Triclinic ZnGa3AsTe4 from first principles

This crystal was modelled from ZnIn3AsTe4 (P1; itself a constructed crystal) by rearranging the Zn and In atoms into a pattern of space group P1, then replacing In by Ga.

The geometry is from r2SCAN (VASP, 450 eV cutoff). Single-point runs followed with the hybrid HSE06 (VASP). Values from PBEsol (VASP) follow a separate relaxation.

Computing times, on virtual CPUs of a shared Intel Xeon server
Method | k-points | One run
r2SCAN (VASP) | 3×3×2 | not given
r2SCAN (GPAW) | 3×3×2 | 12 min on 8 CPUs
PBEsol (VASP) | 3×3×2 | not given
mBJ (VASP) | 3×3×2 | not given
r2SCANh (VASP) | 2×2×1 | not given
HSE06 (VASP) | 2×2×1 | not given
One run is the wall time to compute the 18-atom cell from scratch, at fixed geometry with those k-points, plus any analysis of its bands, orbitals and charges, which differs between methods.

Spin-orbit coupling is left out of the properties listed below, though the crystal holds Te.

The crystal is triclinic (P1). Its primitive cell in POSCAR format:
ZnGa3AsTe4
1.0
-2.9573 6.61 -0.0023
2.9685 0.0042 -6.6163
-8.9124 -6.6359 -0.002
Ga As Zn Te
6 2 2 8
Direct
0.0153 0.0055 0.0028
0.4973 0.0011 0.4985
0.9915 0.8066 0.5972
0.4751 0.8147 0.0982
0.995 0.3848 0.7925
0.9862 0.1933 0.407
0.3696 0.1048 0.0758
0.8628 0.0947 0.5741
0.4803 0.3827 0.2923
0.4818 0.1902 0.9051
0.8461 0.6915 0.7703
0.3453 0.6944 0.2706
0.8697 0.4985 0.3655
0.3786 0.5058 0.8663
0.8741 0.3108 0.983
0.372 0.3175 0.4905
0.8657 0.8816 0.1733
0.3739 0.8803 0.674

At 0 K, the machine-learned potential PET-OMAD-S finds no imaginary vibration in a supercell of 72 atoms.

Method | Band gap (eV) | Formation energy (eV/atom) | Volume per atom (Å³) | Harmonic-mean electron mass (m_e)
r2SCAN | 1.08 | −0.448 | 28.87 | 0.129
HSE06 | 1.52 | n/a | n/a | n/a
PBEsol | 0.65 | −0.309 | 27.99 | 0.084

In r2SCAN the gap is direct; the valence edge is mainly Te p; the conduction edge is mainly Ga s and Te p. AK13 in the program VASP disagrees on the harmonic-mean electron mass, giving 0.220 m_e.